Relaxed structures from a DFT study of an O vacancy near the interface of amorphous Al2O3 on amorphous SiO2

They can include metastable forms and reference structures, such as a clean host or a free molecule. Learned potentials proposed many of the starting structures, and made any amorphous part.

A periodic cell (Al104O295Si70, charge -2), relaxed in HSE06:
469
Lattice="11 11 0 -11 11 0 0 0 24.3453" pbc="T T T"
Al 2.39 19.426 0.037
Al 2.533 2.914 0.136
Si 7.156 7.437 0.107
Al 2.396 8.72 0.073
Al -5.603 12.018 0.122
Al 5.315 11.993 0.154
Al 2.512 13.954 0.176
O 2.877 17.367 0.203
O 1.048 1.987 0.322
Si -3.844 7.457 0.286
O -6.808 8.736 0.342
O 4.211 8.704 0.253
Si -2.096 5.186 0.434
O 3.062 6.133 0.373
O 1.065 12.995 0.419
Si -2.116 16.183 0.412
O -6.895 13.149 0.493
O 4.082 13.208 0.529
O -8.632 10.313 0.58
Al 6.001 15.855 0.593
O 2.539 10.392 0.716
Al -10.125 11.259 0.721
Al -5.043 15.962 0.661
Al -0.458 2.853 0.846
Al 1.011 11.261 0.848
Al -0.484 13.832 0.883
O -3.353 4.379 1.135
O 6.148 6.655 1.079
O 8.109 8.425 1.055
O -3.373 15.428 1.149
O -1.556 1.595 1.155
O -4.916 6.578 1.19
O -1.534 12.541 1.206
Al -1.165 18.81 1.16
Al -1.111 7.768 1.271
O -2.867 8.336 1.28
Al -7.164 10.066 1.579
O -1.436 17.093 1.619
O -1.446 6.053 1.672
O 1.955 8.057 1.667
O -5.829 11.207 1.728
O 1.899 19.03 1.69
O 2.651 3.614 1.784
Al 4.162 9.744 1.82
O 5.15 11.223 1.759
O 2.635 14.75 1.793
Al 2.384 17.346 1.945
Al 2.508 6.403 2.004
O -5.572 15.117 2.086
O 5.436 15.142 2.074
Al -6.797 13.932 2.17
Al 4.167 13.988 2.203
O -0.038 3.577 2.401
O -0.094 14.599 2.42
O -10.344 10.948 2.475
Al 8.493 12.316 2.533
O -0.472 19.628 2.494
O -0.407 8.502 2.632
O 5.624 8.694 2.645
Al 7.36 9.17 2.594
O 0.668 10.855 2.559
Al -2.497 12.306 2.579
O 7.488 10.892 2.736
O -3.49 10.861 2.81
Al 1.285 20.261 2.822
O 1.251 5.577 2.931
Al -5.557 6.794 2.932
Al -3.56 9.117 2.86
Al 1.338 9.188 2.93
Al -3.874 4.135 3.005
Al -0.648 5.159 3.003
O -5.157 8.469 2.975
Al -3.922 15.183 3.021
Al -0.709 16.201 2.998
O 1.192 16.579 2.976
O -3.916 13.305 3.108
O 7.075 13.304 3.113
Al 1.575 3.749 3.192
O -7.911 9.935 3.152
Al 1.498 14.724 3.225
O 3.697 17.457 3.179
O 3.123 9.808 3.267
Al -5.064 11.883 3.272
Al 5.899 11.901 3.281
O 3.687 6.636 3.394
Al 5.43 7.143 3.568
O -6.586 12.987 3.637
O -2.238 4.4 3.665
O 4.41 13.048 3.657
O -2.273 15.459 3.693
O 8.256 8.301 3.788
Al 0.332 0.942 3.899
O -4.652 5.611 3.933
Al 0.317 11.881 3.945
O 9.603 12.392 3.913
O 1.635 13.025 3.909
O 1.645 2.087 3.958
O -1.389 12.401 3.962
O -4.708 16.591 3.993
O -2.571 8.388 4.089
Al -0.817 19.078 4.185
O -0.86 17.346 4.312
O 2.834 4.141 4.441
O -0.799 6.242 4.36
Al -0.768 7.975 4.366
O 2.757 15.092 4.446
O 1.007 19.563 4.415
O 0.992 8.55 4.567
Al -7.144 10.32 4.681
O -5.452 10.846 4.684
O 5.486 10.867 4.677
Al 3.844 10.23 4.815
Al 3.01 16.783 4.764
Al 3.014 5.818 4.885
Al 3.128 13.345 4.999
Al -7.842 13.378 4.998
Al -1.867 5.146 5.348
O 5.947 7.795 5.271
Al -1.927 16.307 5.345
Al -1.653 2.382 5.354
O -0.242 3.4 5.396
O -10.728 10.957 5.394
Al -1.595 13.444 5.38
O -0.132 14.385 5.399
Al 7.875 8.282 5.528
O 0.21 10.896 5.461
O -7.468 8.822 5.586
O 2.947 11.528 5.631
O -7.999 11.562 5.609
O 3.53 8.737 5.714
Al -4.798 5.925 5.762
Al -3.102 8.185 5.792
O 4.373 16.75 5.83
O -1.244 19.648 5.809
O 7.87 10.081 5.942
Al -4.79 16.96 5.851
Al 1.822 19.357 5.91
O -2.743 3.605 6.005
O 4.355 5.916 6.013
O -3.019 6.356 5.983
Al 1.854 8.316 6.047
O -3.073 17.502 5.99
O -3.039 10.018 6.096
O -2.629 14.703 6.06
O 1.956 17.617 6.087
O 1.901 6.565 6.189
O -4.899 7.719 6.152
O -1.188 8.294 6.209
Al -4.506 11.007 6.235
Al 6.409 10.982 6.243
Al 9.626 10.41 6.292
Al -1.349 10.482 6.429
Al 1.545 11.143 6.612
Al -9.428 11.168 6.555
O 9.453 12.219 6.647
O -1.522 12.278 6.694
O -4.395 12.622 6.667
O 6.43 12.605 6.714
O -7.555 14.001 6.691
O 3.464 13.978 6.695
O -0.777 5.445 6.783
O -0.789 16.54 6.751
Al 4.831 8.152 6.854
Al -6.303 8.501 6.852
O -4.997 15.449 6.855
Al -0.103 3.885 7.049
Al -0.106 14.962 7.027
O 6.036 15.571 7.006
O 5.582 9.762 7.146
Al 7.028 14.125 7.145
O -5.432 9.968 7.246
Al -3.878 14.154 7.152
Al 4.305 4.552 7.335
O -9.351 9.519 7.313
Al 4.278 15.562 7.265
O 1.577 9.517 7.379
Al -1.234 6.902 7.629
O 1.202 1.44 7.691
O 1.446 4.197 7.723
O 1.217 12.457 7.711
O 1.473 15.254 7.678
Al 1.783 16.965 7.779
Al 1.746 5.904 7.886
O 9.975 10.423 8.078
Al -1.339 17.488 8.133
Al 2.46 2.798 8.25
O -0.977 10.52 8.175
Al 2.437 13.824 8.244
Al -0.591 1.235 8.262
Al -0.55 12.34 8.327
O 3.468 16.875 8.324
O -0.984 3.042 8.355
O 3.424 5.798 8.42
O -0.925 14.108 8.366
O 0.393 6.946 8.498
O -2.288 8.105 8.536
O -7.052 8.72 8.484
O 3.887 8.722 8.472
O 0.433 17.916 8.499
O -2.378 18.936 8.479
O -2.356 5.678 8.769
Al 7.034 7.115 8.941
Al 5.51 9.608 8.92
O 7.283 14.291 8.946
O -3.659 14.425 8.94
Al 2.361 9.346 9.012
Al -8.623 9.352 8.977
Al -5.355 9.568 8.985
O -6.757 14.551 8.959
O 4.177 14.635 8.981
Al 8.793 9.589 9.102
Al -2.128 9.709 9.22
O 7.208 10.373 9.169
Al -2.096 4.018 9.33
O -3.752 10.351 9.321
Al -2.006 15.211 9.313
Al -3.307 6.986 9.423
O -4.838 7.888 9.63
O -6.019 11.067 9.704
O 4.941 11.136 9.656
Al 5.761 14.629 9.829
Al -5.197 14.669 9.829
O 1.874 2.695 9.939
O 5.973 8.186 9.928
O 1.871 13.711 9.94
O -8.636 10.815 9.952
O 2.344 10.819 9.976
O -0.239 0.958 10.103
Al 3.651 16.305 10.116
Al 3.624 5.325 10.197
O 1.648 5.418 10.228
O -0.229 12.029 10.173
O 1.737 16.418 10.228
Al 0.613 6.862 10.269
O 1.822 8.189 10.332
Al 0.67 17.835 10.263
O 1.865 19.188 10.295
Al 6.591 11.576 10.415
O -5.511 16.287 10.412
O 5.554 16.265 10.398
Al -4.411 11.613 10.492
O 9.402 9.804 10.706
O -1.528 9.866 10.825
Al -9.509 12.192 10.763
Al 1.517 12.217 10.799
O 8.206 12.17 10.832
O -1.289 4.118 10.878
O -2.79 12.193 10.885
O -1.251 15.066 10.896
O -3.362 17.7 10.859
Al -7.052 10.793 11.092
Al 3.949 10.788 11.082
Si 9.553 11.335 11.094
O -5.14 13.379 11.072
O 5.838 13.375 11.082
O 3.957 17.842 11.119
O -0.768 18.213 11.06
O -3.284 6.712 11.152
O 3.905 6.833 11.2
Al -5.199 6.931 11.22
O -0.748 7.222 11.211
Si -1.421 11.418 11.183
Al 1.436 3.908 11.289
Al 5.794 6.968 11.263
Al 1.466 14.925 11.291
Si 2.887 18.955 11.609
O 3.243 4.106 11.688
Si 2.848 7.966 11.652
O 3.275 15.104 11.7
O -7.369 9.297 11.889
O 3.579 9.319 11.926
O -5.261 10.887 11.925
O 5.739 10.87 11.87
Si -2.125 18.042 11.896
O 3.029 11.965 12.043
O -7.983 11.947 12.05
O 0.844 2.289 12.154
O -3.482 3.933 12.214
Si -2.011 7.022 12.161
O 0.884 13.336 12.198
O -3.471 14.923 12.221
Si -1.902 4.232 12.37
Si -1.897 15.272 12.356
O 10.077 11.539 12.617
Si -4.626 13.911 12.573
Si 6.367 13.903 12.57
O 0.852 15.914 12.629
O 0.851 4.869 12.66
O -0.928 11.649 12.706
O 1.943 18.335 12.746
O 1.893 7.338 12.783
O -5.042 7.717 12.794
O 5.941 7.588 12.896
O -1.888 16.776 12.893
O -2.541 19.219 12.945
O -1.811 5.688 13.047
Si -0.328 1.909 13.246
O -2.473 8.202 13.157
Si 3.645 3.987 13.274
Si -0.293 13.018 13.303
O -5.756 14.797 13.32
O 5.263 14.805 13.342
Si 3.66 14.983 13.284
O -1.359 3.114 13.369
Si 6.029 11.177 13.431
O -1.313 14.236 13.43
Si -4.971 11.207 13.48
O -4.2 12.643 13.49
O 6.799 12.62 13.461
Si 1.595 5.935 13.576
Si 1.605 16.951 13.561
Si -7.818 12.074 13.676
Si 3.188 12.07 13.671
Si 7.054 8.338 13.764
Si -3.972 8.373 13.79
O 3.037 5.279 14.041
O 3.068 13.648 14.013
O -7.962 13.653 13.993
O 3.034 16.277 14.045
O 6.814 9.944 14.06
O -4.177 9.974 14.107
O 4.599 11.446 14.136
O -6.405 11.476 14.172
O -8.913 11.172 14.433
O 2.076 11.185 14.426
O 0.039 1.628 14.786
O 0.667 6.368 14.805
O 0.095 12.728 14.839
O 0.665 17.406 14.772
O -3.994 7.688 15.255
O 7.131 7.729 15.27
Si -9.984 11.617 15.558
Si 1.014 11.626 15.561
O 0.196 10.376 16.127
Si -0.011 6.523 16.233
Si -0.01 17.511 16.21
O 0.264 21.356 16.177
O -0.655 7.993 16.45
O -1.181 5.432 16.49
O -1.198 16.435 16.454
O -0.634 18.982 16.473
O -9.218 12.391 16.726
Si -4.133 7.822 16.846
O 1.795 12.294 16.783
Si 6.891 7.843 16.853
O 1.141 6.321 17.334
O -5.586 7.248 17.257
O 5.414 7.302 17.251
Si -0.315 9.346 17.256
O -3.907 9.405 17.268
O 7.114 9.419 17.316
O 1.159 17.25 17.281
Si -0.292 20.33 17.285
O -3.182 6.738 17.576
O -2.846 12.183 17.604
O 8.193 12.186 17.603
O -3.198 17.725 17.592
O 1.682 3.776 17.689
O 1.725 14.715 17.673
Si -2.147 5.527 17.791
Si -2.15 16.522 17.77
O -7.795 8.25 17.895
O 3.229 8.333 17.942
O -2.8 4.024 17.96
O -1.565 9.967 18.05
Si -3.047 10.576 18.049
O -2.795 15.015 17.962
Si 1.844 2.234 18.076
O 9.465 9.968 18.067
Si 7.989 10.589 18.079
Si 1.888 13.183 18.099
Si 1.86 5.26 18.288
O 3.421 5.693 18.277
Si -6.771 7.059 18.297
Si 4.234 7.11 18.31
Si 1.875 16.207 18.255
O 3.438 16.636 18.28
O 0.739 9.026 18.421
O 0.747 19.997 18.46
Si -2.958 13.518 18.594
Si 8.029 13.524 18.58
O 3.335 12.94 18.78
O -7.721 13.011 18.795
O -1.258 6.064 19.042
Si -8.744 8.987 18.962
Si 2.215 8.974 19.015
O -1.229 17.062 18.997
O 0.732 1.671 19.134
O -8.256 10.495 19.124
O 0.793 12.688 19.206
O 6.536 13.288 19.19
O 2.644 10.473 19.341
O -4.423 13.292 19.277
O -3.76 10.732 19.501
O 7.319 10.782 19.551
O 1.111 5.24 19.735
O 1.131 16.216 19.7
O -6.269 7.227 19.842
O -1.881 13.432 19.822
O -1.942 2.447 19.851
O 4.721 7.231 19.863
Si -7.665 11.789 19.856
Si 3.372 11.777 19.909
Si 6.367 11.968 20.136
O 4.875 11.405 20.204
Si -4.636 11.936 20.16
Si -0.327 5.732 20.33
O 2.325 8.043 20.337
O -6.167 11.494 20.253
Si -0.301 16.737 20.285
O 2.397 19.164 20.345
Si 0.774 1.381 20.746
Si 0.872 12.419 20.818
O -1.286 4.698 21.114
Si -7.298 7.53 21.066
Si 3.675 7.518 21.087
O -8.652 12.146 21.108
O -1.248 15.704 21.075
O -0.129 0.154 21.245
Si -1.394 3.12 21.234
O 2.464 12.296 21.17
Si -1.38 14.131 21.211
O 0.097 11.12 21.348
O 0.003 6.818 21.445
O 0.048 17.835 21.38
O 0.135 2.647 21.502
O 6.667 12.402 21.627
O 0.123 13.631 21.562
O -4.245 12.193 21.667
O 4.291 8.735 21.949
O 3.373 17.216 21.927
O 3.44 6.249 22.034
O -6.602 8.616 22.03
O -1.034 19.968 22.101
O -0.973 9.002 22.172
O -2.404 13.813 22.406
O -2.341 2.745 22.476
Si 10.074 10.511 22.52
Si -0.744 10.526 22.612
Si 0.081 18.893 22.591
Si 0.071 7.862 22.664
O 8.608 11.143 22.746
O -2.163 11.245 22.824
Si -3.195 12.474 22.843
Si 7.711 12.48 22.841
O 1.591 19.401 22.873
O 1.585 8.337 22.971
O 2.573 4.042 23.215
O 6.482 8.364 23.34
Si 5.076 9.172 23.265
O 5.182 10.742 23.342
O 2.509 15.092 23.263
Si 3.436 16.394 23.315
Si 3.528 5.328 23.373
Si -5.923 9.175 23.353
O -5.896 10.745 23.364
O -4.496 8.429 23.562
O -5.937 15.841 23.57
O 4.972 15.961 23.604
O -2.872 17.286 23.799
O -2.978 6.276 23.902
O -0.156 21.563 23.916
O 0.027 10.512 24.015
O -0.482 7.373 24.093
O -0.385 18.409 24.052
O -0.991 4.215 24.229
O -4.05 12.678 24.183
O 6.852 12.729 24.176
O -1.018 15.171 24.247
